Relaxed structures from a DFT study of these cases:
- interstitial C in RuSi (Pm-3m)
- a neutral Ru vacancy in RuSi (Pm-3m)
- C trapped at a vacancy of Ru in RuSi (Pm-3m)
- a neutral Si vacancy in RuSi (Pm-3m)
- C trapped at a vacancy of Si in RuSi (Pm-3m)
- C migration by the interstitial mechanism in RuSi (Pm-3m)

They can include metastable forms, forms that only their symmetry keeps from distorting, and reference structures, such as a clean host or a free molecule. Many lattices were held, and may come from another functional. Learned potentials proposed many of the starting structures, and made any amorphous part.

A supercell (1 C, 54 Ru and 54 Si atoms), relaxed in r2SCAN:
109
Lattice="8.7551 0 8.7551 0 8.7551 8.7551 0 -8.7551 8.7551" pbc="T T T"
Si 1.459 -1.476 4.384
Si 1.459 1.422 4.407
Ru 0 -5.837 5.836
Ru 2.92 -2.919 5.838
Ru 2.92 0 5.835
Ru 5.836 0 5.837
Ru 0 2.918 5.837
Ru 2.918 2.918 5.837
Si 1.459 -4.341 7.266
Si 1.459 -1.443 7.288
Si 4.39 -1.446 7.284
Si 1.459 1.466 7.296
Si 4.378 1.463 7.296
Si 1.459 4.37 7.296
Ru 2.928 -2.906 8.744
Ru 5.835 -2.919 8.753
Ru 2.921 0.005 8.751
Ru 5.838 0 8.754
Ru 0 2.918 8.756
Ru 2.918 2.918 8.756
Ru 2.921 5.831 8.751
Si 1.459 -7.632 10.214
C 1.459 -5.837 10.214
Si 4.407 -4.344 10.214
Si 1.458 -4.042 10.214
Si 7.288 -1.474 10.214
Si 1.459 -1.382 10.214
Si 4.385 -1.445 10.214
Si 7.266 1.425 10.214
Si 1.459 1.467 10.214
Si 4.376 1.466 10.214
Si 1.459 4.369 10.214
Si 4.376 4.37 10.214
Si 1.459 7.219 10.214
Ru 2.957 -5.837 11.717
Ru 5.834 -5.837 11.674
Ru 2.928 -2.907 11.683
Ru 5.835 -2.918 11.675
Ru 8.752 -2.924 11.677
Ru 2.921 0.005 11.677
Ru 5.838 0 11.675
Ru 8.745 -0.012 11.683
Ru -0.001 2.918 11.672
Ru 2.918 2.918 11.672
Ru 5.839 2.918 11.674
Ru 8.716 2.918 11.717
Ru 2.921 5.831 11.677
Ru 5.838 5.836 11.675
Ru 2.928 8.743 11.683
Si 4.382 -7.299 13.136
Si 4.382 -4.375 13.136
Si 7.295 -4.382 13.132
Si 7.283 -1.473 13.144
Si 1.459 -1.443 13.139
Si 4.39 -1.446 13.144
Si 1.459 1.466 13.132
Si 4.378 1.463 13.132
Si 7.291 1.456 13.136
Si 1.459 4.37 13.132
Si 4.378 4.373 13.132
Si 7.291 4.38 13.136
Si 4.39 7.281 13.144
Si 1.459 -4.341 13.162
Ru 5.837 -5.837 14.592
Ru 2.92 -2.919 14.59
Ru 5.836 -2.92 14.592
Ru 8.753 -2.919 14.593
Ru 2.92 0 14.593
Ru 5.837 0.001 14.592
Ru 8.753 0 14.59
Ru 2.919 2.918 14.591
Ru 5.838 2.917 14.592
Ru 5.837 5.835 14.592
Ru 8.753 5.836 14.59
Si 7.291 -7.299 16.047
Si 7.291 -4.375 16.047
Si 1.459 -1.475 16.043
Si 4.39 -1.473 16.039
Si 7.283 -1.446 16.039
Si 1.459 1.422 16.021
Si 4.382 1.456 16.047
Si 4.382 4.38 16.047
Si 7.283 7.282 16.039
Si 4.378 -4.382 16.051
Si 7.295 1.463 16.052
Si 7.295 4.373 16.051
Ru 5.839 -5.837 17.51
Ru 8.716 -5.837 17.465
Ru 5.838 -2.919 17.509
Ru 8.745 -2.906 17.5
Ru 2.928 -0.013 17.5
Ru 5.835 0 17.509
Ru 8.752 0.005 17.506
Ru 2.957 2.918 17.466
Ru 5.834 2.918 17.51
Ru 8.752 5.831 17.506
Ru 8.745 8.743 17.5
Si 7.266 -4.344 18.969
Si 4.385 -1.474 18.969
Si 7.288 -1.444 18.969
Si 4.407 1.425 18.969
Si 7.296 1.466 18.969
Si 7.296 4.37 18.969
Ru 8.745 -2.906 20.438
Ru 5.835 0 20.43
Ru 8.752 0.005 20.432
Si 7.283 -1.446 21.899
Si 7.295 1.463 21.887
Ru 8.753 0 23.348

A supercell (1 C, 53 Ru and 54 Si atoms), relaxed in r2SCAN:
108
Lattice="8.7551 0 8.7551 0 8.7551 8.7551 0 -8.7551 8.7551" pbc="T T T"
Ru 0.019 0 2.892
Si 1.466 -1.46 4.37
Si 1.466 1.46 4.37
Ru 2.92 -2.915 5.835
Ru 0 -0.001 5.823
Ru 2.917 -0.001 5.839
Ru 2.92 2.913 5.835
Si 1.459 -4.311 7.296
Si 1.46 -1.45 7.295
Si 4.384 -1.46 7.289
Si 1.46 1.449 7.295
Si 4.383 1.46 7.289
Si 1.459 4.31 7.296
Ru 0.01 0 8.742
Ru 5.869 0 8.734
Ru 2.921 -5.818 8.766
Ru 2.918 -2.91 8.762
Ru 5.832 -2.919 8.758
Ru 2.931 0 8.756
Ru 2.918 2.909 8.762
Ru 5.832 2.919 8.758
Ru 2.921 5.817 8.767
Si 7.4 -1.368 10.111
Si 7.4 1.368 10.111
Si 1.414 -7.316 10.185
Si 1.46 -4.362 10.231
Si 4.392 -4.362 10.224
Si 4.392 -1.458 10.215
Si 1.463 -1.449 10.216
Si 1.463 1.449 10.216
Si 4.392 1.457 10.215
Si 1.46 4.362 10.231
Si 4.392 4.361 10.224
Si 1.414 7.316 10.185
Ru 2.918 -5.838 11.668
Ru 2.918 -2.916 11.682
Ru 5.838 -2.915 11.673
Ru 8.754 -2.92 11.678
Ru 0 0 11.656
Ru 2.931 0 11.668
Ru 5.853 0 11.654
Ru 2.918 2.916 11.682
Ru 5.839 2.914 11.673
Ru 8.754 2.92 11.678
Ru 2.918 5.838 11.668
Si 4.378 -7.308 13.132
Si 1.451 -4.395 13.127
Si 4.389 -4.386 13.123
Si 7.286 -4.362 13.12
Si 1.466 -1.496 13.119
Si 4.39 -1.461 13.122
Si 7.296 -1.457 13.117
Si 1.467 1.495 13.119
Si 4.39 1.46 13.122
Si 7.296 1.457 13.117
Si 1.451 4.394 13.128
Si 4.389 4.385 13.123
Si 7.286 4.361 13.12
Si 4.378 7.307 13.132
Ru 2.966 -0.001 14.545
Ru 5.841 -5.839 14.593
Ru 8.744 -5.819 14.589
Ru 2.909 -2.924 14.601
Ru 5.83 -2.917 14.593
Ru 8.75 -2.911 14.593
Ru 5.844 0 14.578
Ru 2.909 2.923 14.601
Ru 5.83 2.916 14.593
Ru 8.75 2.91 14.592
Ru 5.842 5.838 14.593
Ru 8.744 5.818 14.589
Si 4.394 -1.494 16.043
Si 7.297 -1.451 16.048
C 1.465 0 16.045
Si 4.394 1.493 16.043
Si 7.297 1.45 16.048
Si 7.322 -7.312 16.094
Si 4.384 -4.394 16.061
Si 7.28 -4.363 16.051
Si 1.389 -1.763 16.122
Si 1.389 1.762 16.122
Si 4.384 4.393 16.061
Si 7.28 4.363 16.051
Si 7.322 7.311 16.094
Ru 8.726 -5.792 17.54
Ru 5.83 -2.916 17.513
Ru 8.748 -2.899 17.52
Ru 2.991 0 17.536
Ru 5.85 0 17.507
Ru 5.83 2.916 17.513
Ru 8.747 2.899 17.52
Ru 8.726 5.791 17.54
Si 7.272 -4.364 18.993
Si 4.372 -1.457 18.971
Si 7.296 -1.457 18.969
Si 4.372 1.456 18.971
Si 7.296 1.457 18.969
Si 7.272 4.363 18.994
Ru 5.837 -2.913 20.429
Ru 8.754 -2.915 20.437
Ru 2.927 0 20.433
Ru 5.843 0 20.421
Ru 5.838 2.912 20.429
Ru 8.754 2.915 20.437
Si 7.294 -1.457 21.894
Si 7.294 1.456 21.894
Ru 5.832 0 23.337
Ru 8.731 0 23.27

A supercell (1 C, 54 Ru and 53 Si atoms), relaxed in r2SCAN:
108
Lattice="8.7551 0 8.7551 0 8.7551 8.7551 0 -8.7551 8.7551" pbc="T T T"
Si 1.46 -1.411 4.313
Ru 0.003 -2.911 5.836
Ru 2.916 -2.911 5.836
Ru 2.936 -0.018 5.802
Ru 5.83 0.003 5.836
C 1.46 1.458 5.835
Ru 0.004 5.828 5.836
Si 1.46 -4.377 7.289
Si 1.46 -1.474 7.304
Si 4.371 -1.452 7.285
Si 4.393 1.459 7.304
Si 1.46 4.392 7.304
Si 1.46 1.459 7.645
Ru 0.002 -5.839 8.726
Ru 0.001 -2.915 8.757
Ru 2.919 -2.915 8.757
Ru 5.837 -2.918 8.755
Ru 2.929 -0.01 8.776
Ru 5.833 0 8.757
Ru 2.929 2.928 8.776
Ru 5.833 2.918 8.757
Ru 0.001 5.832 8.757
Ru 2.919 5.833 8.757
Si 1.46 -4.388 10.207
Si 4.361 -4.395 10.226
Si 1.46 -1.471 10.227
Si 4.396 -1.478 10.229
Si 7.313 -1.443 10.226
Si 4.389 1.459 10.227
Si 7.306 1.459 10.207
Si 1.46 4.388 10.227
Si 4.396 4.395 10.229
Si 1.46 7.306 10.207
Si 1.46 -7.296 10.292
Si 1.46 1.459 10.286
Ru 2.949 -5.806 11.618
Ru 8.725 -0.031 11.618
Ru 0.003 -2.906 11.678
Ru 2.916 -2.905 11.678
Ru 5.837 -2.919 11.679
Ru 0.001 0.001 11.675
Ru 2.918 0 11.675
Ru 5.824 0.002 11.678
Ru 0.001 2.918 11.675
Ru 2.918 2.918 11.675
Ru 5.824 2.915 11.678
Ru 0.003 5.823 11.678
Ru 2.916 5.824 11.678
Ru 5.837 5.836 11.679
Si 4.33 -7.296 13.069
Si 1.46 -4.426 13.069
Si 4.367 -4.389 13.123
Si 7.295 -4.377 13.14
Si 1.46 -1.467 13.135
Si 4.379 -1.461 13.14
Si 7.308 -1.448 13.123
Si 1.46 1.459 13.139
Si 4.386 1.459 13.135
Si 7.346 1.459 13.069
Si 1.46 4.385 13.135
Si 4.379 4.378 13.14
Si 7.308 4.365 13.123
Si 4.367 7.307 13.123
Ru 2.936 -5.821 14.558
Ru 5.83 -5.84 14.591
Ru 2.916 -2.926 14.591
Ru 5.837 -2.919 14.591
Ru -0.001 -0.002 14.581
Ru 2.921 -0.002 14.581
Ru 5.846 0.003 14.591
Ru 8.74 -0.017 14.558
Ru -0.001 2.92 14.581
Ru 2.921 2.919 14.581
Ru 5.846 2.915 14.591
Ru 8.741 2.933 14.557
Ru 5.837 5.836 14.591
Si 7.295 -7.296 16.045
Si 4.371 -4.385 16.04
Si 7.296 -4.378 16.048
Si 1.46 -1.46 16.045
Si 4.378 -1.46 16.048
Si 7.303 -1.453 16.04
Si 4.379 1.459 16.045
Si 4.378 4.378 16.048
Si 7.303 4.37 16.04
Si 7.296 7.295 16.048
Si 1.46 1.459 16.053
Si 7.282 1.459 16.059
Ru 5.837 -2.918 17.51
Ru 0.002 0.001 17.481
Ru 2.917 0.002 17.481
Ru 5.841 0 17.512
Ru 8.745 -0.01 17.531
Ru 2.917 2.916 17.481
Ru 5.841 2.918 17.512
Ru 8.745 2.928 17.531
Si 7.313 -4.394 18.981
Si 7.278 -1.478 18.984
Si 4.361 -1.443 18.981
Si 4.368 1.459 18.962
Si 7.285 1.459 18.982
Si 7.278 4.395 18.984
Ru 8.725 -5.807 20.373
Ru 2.949 -0.031 20.373
Ru 5.85 0.002 20.433
Ru 5.85 2.915 20.433
Si 7.295 -1.461 21.895
Si 7.289 1.459 21.89
